Relaxed surfaces of GeCr4S8 (F-43m)

Miller indices refer to the conventional cell with roughly a = 10.0 Å. A slab's termination, or an adsorbate's site, needn't be the most stable one. Unless it was free, the lattice is the bulk crystal's, which may come from another functional.

A (100) slab (16 Cr, 4 Ge and 32 S atoms), relaxed in r2SCAN:
52
Lattice="7.0051 0 0 0 7.0051 0 0 0 31.5493" pbc="T T F"
S 3.503 1.881 7.143
S 3.503 5.124 7.143
S 0 1.902 7.237
S 0 5.103 7.237
Cr 1.681 3.503 7.507
Cr 5.324 3.503 7.507
Ge 3.503 0 8.388
Cr 0 1.863 9.577
Cr 0 5.142 9.577
S 1.627 0 9.733
S 5.378 0 9.733
S 1.656 3.503 9.752
S 5.349 3.503 9.752
S 0 1.624 12.038
S 0 5.382 12.038
S 3.503 1.661 12.123
S 3.503 5.344 12.123
Cr 1.885 0 12.209
Cr 5.12 0 12.209
Ge 0 3.503 13.331
Cr 3.503 1.618 14.44
Cr 3.503 5.387 14.44
S 1.842 0 14.533
S 5.163 0 14.533
S 1.872 3.503 14.624
S 5.133 3.503 14.624
S 3.503 1.872 16.926
S 3.503 5.133 16.926
S 0 1.842 17.017
S 0 5.163 17.017
Cr 1.618 3.503 17.109
Cr 5.387 3.503 17.109
Ge 3.503 0 18.218
Cr 0 1.885 19.34
Cr 0 5.12 19.34
S 1.661 3.503 19.426
S 5.344 3.503 19.426
S 1.624 0 19.511
S 5.382 0 19.511
S 0 1.627 21.816
S 3.503 1.656 21.797
S 3.503 5.349 21.797
S 0 5.378 21.816
Cr 1.863 0 21.973
Cr 5.142 0 21.973
Ge 0 3.503 23.162
Cr 3.503 1.681 24.042
Cr 3.503 5.324 24.042
S 1.902 0 24.312
S 5.103 0 24.312
S 1.881 3.503 24.406
S 5.124 3.503 24.406

A (310) slab (32 Cr, 8 Ge and 64 S atoms), relaxed in r2SCAN with the first 46 atoms held:
104
Lattice="9.7849 0 0 0 15.664 0 0 0 28.5962" pbc="T T F"
Cr 1.334 3.858 11.832
S 8.635 11.693 11.839
S 3.652 3.875 11.867
Ge 2.446 7.832 11.949
S 3.652 11.789 12.03
S 8.635 3.971 12.058
Cr 1.334 11.806 12.065
S 6.133 6.347 12.691
Cr 8.451 6.382 12.673
S 6.043 14.207 12.677
S 1.15 6.156 12.786
S 1.24 14.016 12.772
Cr 3.558 13.981 12.79
S 3.742 0.729 13.406
Cr 6.227 8.557 13.398
S 8.545 8.575 13.434
Ge 7.339 12.531 13.515
Cr 6.227 0.842 13.632
S 8.545 0.824 13.596
S 3.742 8.67 13.624
S 1.15 3.242 14.243
Cr 3.558 11.082 14.24
S 6.133 3.052 14.339
S 1.24 11.046 14.258
Cr 8.451 3.016 14.357
S 6.043 10.855 14.353
S 8.635 5.428 14.972
Cr 1.334 13.256 14.964
S 3.652 13.274 15
Ge 2.446 1.566 15.081
Cr 1.334 5.541 15.198
S 3.652 5.523 15.162
S 8.635 13.369 15.191
S 6.133 0.081 15.824
Cr 8.451 0.117 15.806
S 6.043 7.941 15.81
Cr 3.558 7.715 15.923
S 1.24 7.751 15.905
S 1.15 15.555 15.919
Cr 6.227 2.291 16.531
S 3.742 10.127 16.538
S 8.545 2.309 16.567
Ge 7.339 6.266 16.648
S 8.545 10.222 16.729
S 3.742 2.404 16.757
Cr 6.227 10.24 16.765
S 3.711 13.361 7.217
S 8.352 13.439 7.383
Cr 5.995 13.564 7.623
S 1.092 0.152 7.992
S 6.147 0.077 8.158
Cr 8.485 15.616 8.328
S 8.627 2.336 8.681
Ge 2.401 14.128 8.807
S 3.587 2.439 8.878
Cr 1.268 2.312 9.06
S 6.038 4.827 9.482
S 1.272 4.598 9.595
S 1.103 12.467 9.644
S 6.163 12.649 9.666
Cr 8.505 12.863 9.656
Cr 3.595 4.608 9.759
Ge 7.331 3.186 10.329
S 3.732 7.012 10.266
S 8.505 7.113 10.421
Cr 6.193 14.909 10.359
S 3.728 14.969 10.536
S 8.547 14.958 10.478
Cr 6.165 7.024 10.564
Cr 3.561 1.682 11.116
S 6.197 9.288 11.14
S 1.174 9.474 11.087
S 6.026 1.503 11.236
S 1.23 1.63 11.209
Cr 8.53 9.25 11.305
Cr 3.638 4.848 17.291
S 6.122 12.468 17.388
S 1.133 12.595 17.36
S 6.066 4.623 17.509
S 1.304 4.81 17.456
Cr 8.454 12.416 17.48
Cr 1.273 7.074 18.032
S 3.655 14.804 18.118
S 8.621 14.792 18.06
S 3.612 6.984 18.175
Cr 1.301 14.853 18.237
S 8.625 7.085 18.33
Ge 2.438 10.912 18.267
Cr 8.488 9.489 18.837
Cr 3.613 1.235 18.94
S 1.271 1.449 18.931
S 5.995 1.63 18.952
S 6.164 9.5 19.001
S 1.145 9.271 19.115
Cr 6.16 11.786 19.536
S 8.479 11.659 19.718
Ge 7.294 15.634 19.789
S 3.734 11.762 19.915
Cr 3.593 14.145 20.268
S 1.255 14.021 20.439
S 5.985 13.946 20.604
Cr 1.103 0.534 20.973
S 3.46 0.658 21.214
S 8.604 0.736 21.379

A (111) slab (16 Cr, 4 Ge and 32 S atoms), relaxed in r2SCAN with the first 20 atoms held:
52
Lattice="7.0051 0 0 0 12.034 0 0 0 24.789" pbc="T T F"
S 3.503 2.003 11.157
S 0 2.095 11.184
S 1.629 4.913 11.199
S 5.376 4.913 11.199
S 0 8.02 11.157
S 3.503 8.112 11.184
S 1.874 10.93 11.199
S 5.132 10.93 11.199
Ge 3.503 5.967 11.953
Ge 0 11.984 11.953
Cr 0 3.967 12.836
Cr 3.503 9.984 12.836
S 1.661 2.948 14.099
S 5.345 2.948 14.099
S 1.842 8.965 14.099
S 5.163 8.965 14.099
S 0 5.876 14.153
S 3.503 5.93 14.231
S 0 11.947 14.231
S 3.503 11.893 14.153
Cr 3.503 2.083 7.42
Cr 0 8.1 7.42
S 1.829 1.006 8.346
S 5.176 1.006 8.346
S 1.674 7.023 8.346
S 5.331 7.023 8.346
S 3.503 4.017 8.444
S 0 10.034 8.444
S 0 3.991 8.62
S 3.503 10.008 8.62
Cr 3.503 0.076 9.794
Cr 1.823 2.936 9.777
Cr 5.182 2.936 9.777
Cr 0 6.093 9.794
Cr 1.679 8.953 9.777
Cr 5.326 8.953 9.777
Cr 0 2.026 15.505
Cr 1.657 4.833 15.481
Cr 5.348 4.833 15.481
Cr 3.503 8.043 15.505
Cr 1.845 10.85 15.481
Cr 5.16 10.85 15.481
Ge 3.503 1.81 16.174
Ge 0 7.827 16.174
S 3.503 3.934 16.785
S 0 9.951 16.785
S 1.66 0.83 16.858
S 5.345 0.83 16.858
S 0 3.931 16.866
S 1.843 6.847 16.858
S 5.162 6.847 16.858
S 3.503 9.948 16.866

A (311) slab (32 Cr, 8 Ge and 64 S atoms), relaxed in r2SCAN with the first 36 atoms held:
104
Lattice="12.034 0 0 -3.8784 13.3734 0 0 0 26.845" pbc="T T F"
Cr -0.141 3.619 11.492
Cr -2.081 10.305 11.492
S 2.026 2.562 12.142
S 1.104 5.684 12.134
S 0.087 9.249 12.142
S -0.836 12.371 12.134
S 8.098 2.496 12.183
S 6.158 9.182 12.183
S 7.121 5.812 12.342
S 5.181 12.499 12.342
Cr 10.006 1.374 12.872
Cr 9.141 4.448 12.885
Cr 8.067 8.06 12.872
Cr 7.201 11.135 12.885
Cr 3.124 4.585 13.107
Cr 1.184 11.272 13.107
Ge 1.989 0.622 13.335
Ge 0.05 7.308 13.335
S 11.026 3.319 13.625
S 9.086 10.006 13.625
S 9.939 6.653 13.738
S 8 13.34 13.738
S 5.009 3.414 13.78
S 4.014 6.631 13.752
S 3.069 10.101 13.78
S 2.075 13.317 13.752
Cr 5.876 5.453 14.476
Cr 3.936 12.14 14.476
S 9.06 0.832 15.118
S 8.043 4.397 15.125
S 7.121 7.519 15.118
S 6.104 11.083 15.125
S 2.081 4.33 15.166
S 0.141 11.017 15.166
S 3.043 0.96 15.326
S 1.104 7.647 15.326
Cr 3.335 0.928 7.395
Cr 1.396 7.614 7.395
S 4.084 2.963 7.769
S 3.183 6.418 7.82
S 2.145 9.649 7.769
S 1.243 13.105 7.82
Cr 5.926 1.786 8.731
Cr 3.986 8.473 8.731
S 8.058 0.725 9.129
S 7.127 3.855 9.11
S 6.119 7.412 9.129
S 5.187 10.542 9.11
S 2.057 0.653 9.157
S 0.118 7.34 9.157
S 1.137 3.996 9.442
S -0.803 10.683 9.442
Cr 3.067 2.682 9.952
Cr 2.05 6.147 9.964
Cr 1.128 9.369 9.952
Cr 0.11 12.834 9.964
Cr 9.039 2.723 10.176
Cr 7.1 9.41 10.176
Ge 6.106 5.48 10.324
Ge 4.167 12.167 10.324
S 4.967 1.477 10.734
S 10.012 4.765 10.723
S 3.028 8.164 10.734
S 8.072 11.451 10.723
S 10.986 1.597 10.758
S 3.942 4.822 10.758
S 9.047 8.284 10.758
S 2.002 11.509 10.758
Cr 4.001 3.188 15.886
Cr 3.131 6.341 15.899
Cr 2.062 9.874 15.886
Cr 1.191 13.028 15.899
Cr 9.107 6.41 16.031
Cr 7.168 13.097 16.031
Ge 7.955 2.449 16.346
Ge 6.016 9.136 16.346
S -0.061 1.769 16.641
S 5.003 5.158 16.618
S -2.001 8.456 16.641
S 3.063 11.845 16.618
S -0.915 5.228 16.733
S -2.855 11.914 16.733
S 5.871 1.818 16.794
S 3.932 8.505 16.794
Cr 1.851 0.643 17.446
Cr -0.088 7.329 17.446
S 2.881 2.751 18.042
Ge 1.201 4.201 18.028
S 0.942 9.438 18.042
Ge -0.738 10.888 18.028
S 1.992 6.248 18.125
S 8.064 6.171 18.126
S 0.053 12.935 18.125
S 6.125 12.858 18.126
S 9.006 2.798 18.292
S 7.067 9.484 18.292
Cr 11.03 1.502 18.685
Cr 9.99 5.005 18.678
Cr 9.09 8.189 18.685
Cr 8.051 11.691 18.678
S 0.794 0.291 19.563
S -0.259 3.648 19.614
S -1.145 6.978 19.563
S -2.198 10.334 19.614

A (210) slab (24 Cr, 6 Ge and 48 S atoms), relaxed in r2SCAN with the first 38 atoms held:
78
Lattice="9.9068 0 0 4.9534 10.9673 0 0 0 28.863" pbc="T T F"
S 3.651 1.585 11.62
Cr 1.331 1.682 11.637
S 11.059 6.999 11.559
S 8.755 1.437 11.714
S 6.256 7.011 11.734
Cr 8.576 7.082 11.802
Cr 3.623 3.666 12.642
S 11.209 3.738 12.709
S 13.708 9.311 12.73
Cr 6.284 9.067 12.807
S 8.604 9.163 12.824
S 6.105 3.75 12.884
Ge 12.383 7.557 13.327
S 1.152 0.397 13.769
Cr 6.284 6.047 13.847
S 8.604 5.95 13.83
S 6.256 0.409 13.944
S 3.801 5.802 13.923
Cr 8.576 0.48 14.012
S 3.801 2.709 14.94
Cr 8.576 8.031 14.851
S 6.256 8.103 14.919
Cr 6.284 2.464 15.016
S 8.604 2.561 15.034
S 11.059 8.115 15.094
Ge 2.477 0.955 15.536
S 6.105 4.762 15.979
S 13.558 10.315 16.039
S 8.755 10.167 16.133
Cr 11.238 10.412 16.056
Cr 3.623 4.845 16.221
S 11.209 4.774 16.154
Cr 8.576 1.429 17.061
S 6.256 1.5 17.129
S 8.755 7.074 17.149
Cr 11.238 6.829 17.226
S 3.651 6.926 17.243
S 1.152 1.512 17.304
S 6.137 9.32 7.251
S 11.413 9.333 7.382
Cr 13.762 9.469 7.693
S 3.853 0.633 8.291
S 8.584 0.58 8.495
Cr 6.245 0.383 8.583
Ge 7.483 9.839 8.907
S 6.112 2.679 9.328
S 1.344 2.675 9.487
S 8.807 8.1 9.496
S 13.525 8.177 9.515
Cr 11.197 8.457 9.55
Cr 3.683 2.631 9.646
S 8.744 4.935 10.475
Cr 13.552 10.311 10.521
S 3.592 4.78 10.554
Cr 11.169 4.649 10.674
S 6.122 10.383 10.721
S 11.219 10.426 10.65
Ge 7.434 3.227 11.081
Ge 7.434 5.284 17.782
S 11.076 9.096 18.142
Cr 11.169 3.862 18.189
S 6.266 9.052 18.213
S 3.592 3.731 18.309
Cr 8.599 9.167 18.342
S 8.744 3.577 18.388
Cr 3.683 5.88 19.217
Cr 1.29 0.055 19.313
S 3.618 0.334 19.348
S 8.807 0.412 19.367
S 11.251 5.836 19.376
S 6.112 5.832 19.535
Ge 12.437 9.64 19.956
Cr 6.245 8.129 20.28
S 8.584 7.932 20.368
S 3.853 7.878 20.572
Cr 8.809 10.009 21.17
S 6.46 10.145 21.481
S 11.091 10.158 21.612

A (211) slab (24 Cr, 6 Ge and 48 S atoms), relaxed in r2SCAN with the first 32 atoms held:
78
Lattice="7.0051 0 0 0 17.089 0 0 0 28.1528" pbc="T T F"
S 1.874 9.133 11.928
S 5.132 9.133 11.928
Cr 1.882 13.383 11.897
Cr 5.123 13.383 11.897
S 1.661 0.64 12.002
S 5.345 0.64 12.002
S 3.503 12.076 12.925
S 0 3.383 13.029
Ge 0 9.875 12.991
S 0 12.153 12.98
Cr 0 16.454 13.007
S 3.503 3.408 13.12
Cr 3.503 7.695 13.157
Cr 1.621 1.967 13.902
Cr 5.385 1.967 13.902
S 1.629 14.806 13.934
S 5.376 14.806 13.934
S 1.842 6.313 14.007
S 5.163 6.313 14.007
S 0 0.66 14.93
S 3.503 0.737 14.986
Cr 3.503 5.038 15.012
S 3.503 9.055 15.034
Ge 3.503 15.548 14.996
S 0 9.081 15.126
Cr 0 13.368 15.162
S 1.874 3.39 15.939
S 5.132 3.39 15.939
Cr 1.882 7.64 15.908
Cr 5.123 7.64 15.908
S 1.661 11.986 16.013
S 5.345 11.986 16.013
Cr 0 7.564 7.448
S 1.664 6.252 8.033
S 5.341 6.252 8.033
S 0 9.124 8.985
S 3.503 9.08 9.188
Cr 0 5.049 9.27
Cr 3.503 13.372 9.391
S 1.637 3.398 9.902
S 5.368 3.398 9.902
S 1.834 12.043 9.917
S 5.171 12.043 9.917
Cr 1.697 7.714 9.955
Cr 5.308 7.714 9.955
Ge 3.503 4.134 10.972
S 0 6.429 11.026
S 3.503 6.445 10.99
Cr 3.503 10.705 10.989
S 3.503 14.868 10.989
Cr 0 2.086 11.222
S 0 14.769 11.223
S 3.503 6.336 16.942
Ge 0 4.19 17.007
S 0 6.407 17.017
Cr 0 10.651 17.031
Cr 3.503 1.98 17.115
S 0 14.751 17.111
S 3.503 14.768 17.11
Ge 3.503 10.249 17.609
S 1.838 0.527 17.929
S 5.167 0.527 17.929
S 1.671 9.081 17.894
S 5.335 9.081 17.894
Cr 1.661 13.312 17.964
Cr 5.344 13.312 17.964
S 3.503 12.04 18.899
S 3.503 3.346 19.007
S 0 11.995 18.956
Cr 3.503 16.316 19.011
S 0 3.396 19.096
Ge 0 15.916 19.509
Cr 1.826 1.89 19.717
Cr 5.179 1.89 19.717
S 1.846 14.77 19.929
S 5.159 14.77 19.929
S 0 0.691 20.763
S 3.503 0.713 20.857
